Relaxed structures: Pm-3n Mo3Ga(111) on P63/mmc CrSb(0001)

1 cell of Mo3Ga(111) on 3 of CrSb(0001), with [10-1] along [1-100]; the film is strained by +3.3% and +3.3% in the plane and −2.6% along its normal. The learned potential PET-MAD placed the film on the substrate, for up to three pairs of terminations. DFT then relaxed up to 6 Å on each side of the interface, with the rest of the substrate held and the rest of the film rigid, and the same atoms of each slab alone.

The interface (15 Cr, 9 Ga, 27 Mo and 15 Sb atoms), relaxed in r2SCAN+rVV10:
66
Lattice="0 7.207 0 -6.2414 -3.6035 0 0 0 38.4" pbc="T T F"
Sb -4.161 -2.402 6.927
Sb -2.08 1.201 6.927
Sb 0 4.805 6.927
Cr -4.161 0 8.302
Cr 0 0 8.302
Cr -2.08 3.604 8.302
Sb -2.08 -1.201 9.677
Sb -4.161 2.402 9.677
Sb 0 2.402 9.677
Cr -4.161 0 11.052
Cr 0 0 11.052
Cr -2.08 3.604 11.052
Sb -4.161 -2.402 12.428
Sb -2.08 1.201 12.428
Sb 0 4.805 12.428
Cr -4.161 0 13.803
Cr 0 0 13.803
Cr -2.08 3.604 13.803
Sb -4.164 2.404 15.144
Sb -2.083 -1.2 15.19
Sb -0.003 2.404 15.17
Cr -4.196 0.02 16.572
Cr -6.204 3.624 16.573
Cr -2.08 3.561 16.574
Sb -2.116 1.096 17.936
Sb -4.05 4.82 17.937
Sb -0.066 4.887 17.936
Cr -6.154 -3.403 19.318
Cr -4.38 -0.026 19.318
Cr -1.951 3.427 19.318
Ga -4.16 2.401 20.255
Mo -3.643 -2.06 20.723
Mo -2.042 0.581 20.723
Mo -0.553 5.082 20.723
Ga -6.241 -1.202 21.235
Mo -4.15 0.538 22.127
Mo -5.777 3.324 22.126
Mo -2.551 3.34 22.126
Ga -2.08 6.004 22.798
Mo -4.685 -2.077 23.457
Mo -1.535 1.49 23.453
Mo -0.018 4.185 23.456
Ga -4.16 2.401 24.155
Mo -3.651 -0.295 24.86
Mo -2.08 4.19 24.861
Mo -0.509 6.909 24.861
Ga 0 2.399 25.549
Mo -5.729 1.493 26.243
Mo -2.592 1.495 26.243
Mo -4.161 4.211 26.244
Ga -2.08 6.004 26.936
Mo -6.233 -3.056 27.606
Mo -4.641 -0.27 27.606
Mo -1.609 3.319 27.607
Ga -4.161 2.398 28.364
Mo -2.089 0.595 29.054
Mo -3.634 5.093 29.053
Mo -0.516 5.112 29.055
Ga -0.001 2.399 29.488
Mo -4.268 0.545 30.432
Mo -2.504 3.236 30.433
Mo -5.714 3.418 30.433
Ga -2.088 6 31.111
Mo -4.695 -1.859 31.518
Mo -1.342 1.376 31.512
Mo -0.204 4.072 31.513

The strained slab of Pm-3n Mo3Ga(111) alone (9 Ga and 27 Mo atoms), relaxed in r2SCAN+rVV10:
36
Lattice="0 7.207 0 -6.2414 -3.6035 0 0 0 25.6" pbc="T T F"
Ga -4.162 2.401 7.141
Mo -3.704 -1.985 7.909
Mo -1.953 0.595 7.907
Mo -0.584 4.986 7.907
Ga 0 2.397 8.326
Mo -4.088 0.53 9.014
Mo -5.817 3.269 9.016
Mo -2.582 3.399 9.013
Ga -2.079 6.003 9.878
Mo -4.65 -2.093 10.423
Mo -1.567 1.469 10.42
Mo -0.022 4.221 10.425
Ga -4.161 2.4 11.089
Mo -3.672 -0.279 11.852
Mo -2.083 4.164 11.853
Mo -0.488 6.92 11.854
Ga 0 2.399 12.527
Mo -5.729 1.494 13.221
Mo -2.592 1.495 13.221
Mo -4.161 4.211 13.222
Ga -2.08 6.004 13.914
Mo -6.233 -3.056 14.584
Mo -4.64 -0.27 14.585
Mo -1.609 3.32 14.585
Ga -4.161 2.398 15.342
Mo -2.089 0.595 16.032
Mo -3.634 5.093 16.031
Mo -0.516 5.112 16.033
Ga -0.001 2.399 16.466
Mo -4.267 0.545 17.41
Mo -2.504 3.236 17.411
Mo -5.714 3.418 17.412
Ga -2.088 6 18.089
Mo -4.695 -1.859 18.496
Mo -1.342 1.376 18.49
Mo -0.204 4.072 18.491

The interface (15 Cr, 9 Ga, 27 Mo and 15 Sb atoms), relaxed in r2SCAN+rVV10:
66
Lattice="0 7.207 0 -6.2414 -3.6035 0 0 0 38.4" pbc="T T F"
Sb -4.161 -2.402 6.583
Sb -2.08 1.201 6.583
Sb 0 4.805 6.583
Cr -4.161 0 7.958
Cr 0 0 7.958
Cr -2.08 3.604 7.958
Sb -2.08 -1.201 9.333
Sb -4.161 2.402 9.333
Sb 0 2.402 9.333
Cr -4.161 0 10.709
Cr 0 0 10.709
Cr -2.08 3.604 10.709
Sb -4.161 -2.402 12.084
Sb -2.08 1.201 12.084
Sb 0 4.805 12.084
Cr -4.161 0 13.459
Cr 0 0 13.459
Cr -2.08 3.604 13.459
Sb -2.083 -1.2 14.819
Sb -4.163 2.404 14.813
Sb -0.001 2.403 14.847
Cr -4.123 0.028 16.231
Cr -6.235 3.557 16.231
Cr -2.122 3.62 16.23
Sb -4.224 -2.328 17.597
Sb -1.978 1.219 17.597
Sb -0.03 4.706 17.598
Cr -4.023 0.136 18.984
Cr -6.193 3.417 18.984
Cr -2.268 3.654 18.986
Mo -4.746 -2.125 20.329
Mo -6.19 0.559 20.33
Mo -1.55 1.57 20.329
Ga -4.161 2.405 20.796
Mo -3.627 -0.329 21.644
Mo -0.556 -0.302 21.641
Mo -2.063 4.234 21.642
Ga -0.002 2.402 22.376
Mo -5.701 1.512 23.006
Mo -2.621 1.518 23.006
Mo -4.163 4.181 23.007
Ga -2.081 -1.2 23.724
Mo -6.24 -3.016 24.407
Mo -4.67 -0.29 24.407
Mo -1.576 3.309 24.408
Ga -4.162 2.403 25.109
Mo -3.65 -2.107 25.786
Mo -2.082 0.611 25.787
Mo -0.513 5.102 25.786
Ga -0.001 2.404 26.479
Mo -4.167 0.56 27.155
Mo -5.756 3.33 27.156
Mo -2.564 3.32 27.157
Ga -2.082 -1.201 27.907
Mo -4.693 -2.108 28.581
Mo -6.233 0.595 28.58
Mo -1.561 1.514 28.578
Ga -4.164 2.402 29.098
Mo -3.646 -0.186 29.987
Mo -2.178 4.144 29.986
Mo -0.427 6.855 29.987
Ga -0.006 2.4 30.643
Mo -5.607 1.44 31.122
Mo -2.617 1.635 31.126
Mo -4.273 4.128 31.121
Ga -2.086 -1.198 31.894

The strained slab of Pm-3n Mo3Ga(111) alone (9 Ga and 27 Mo atoms), relaxed in r2SCAN+rVV10:
36
Lattice="0 7.207 0 -6.2414 -3.6035 0 0 0 25.6" pbc="T T F"
Mo -4.881 -2.265 7.117
Mo -6.011 0.515 7.119
Mo -1.608 1.749 7.121
Ga -4.163 2.404 7.469
Mo -3.746 -0.399 8.172
Mo -0.555 -0.174 8.168
Mo -1.946 4.164 8.172
Ga -0.003 2.4 9.132
Mo -5.729 1.505 9.597
Mo -2.602 1.489 9.595
Mo -4.156 4.207 9.597
Ga -2.084 -1.201 10.263
Mo -4.628 -0.273 11.02
Mo -0.004 0.536 11.018
Mo -1.617 3.337 11.018
Ga -4.163 2.401 11.709
Mo -2.083 0.608 12.385
Mo -3.651 5.097 12.384
Mo -0.514 5.099 12.385
Ga -0.003 2.401 13.078
Mo -4.168 0.557 13.754
Mo -5.757 3.326 13.755
Mo -2.565 3.316 13.755
Ga -2.083 6.002 14.505
Mo -4.694 -2.112 15.18
Mo -6.234 0.591 15.178
Mo -1.562 1.511 15.177
Ga -4.166 2.399 15.697
Mo -3.648 -0.19 16.585
Mo -2.179 4.141 16.584
Mo -0.428 6.851 16.585
Ga -0.007 2.397 17.242
Mo -5.608 1.437 17.721
Mo -2.618 1.632 17.725
Mo -4.274 4.125 17.72
Ga -2.087 -1.201 18.493
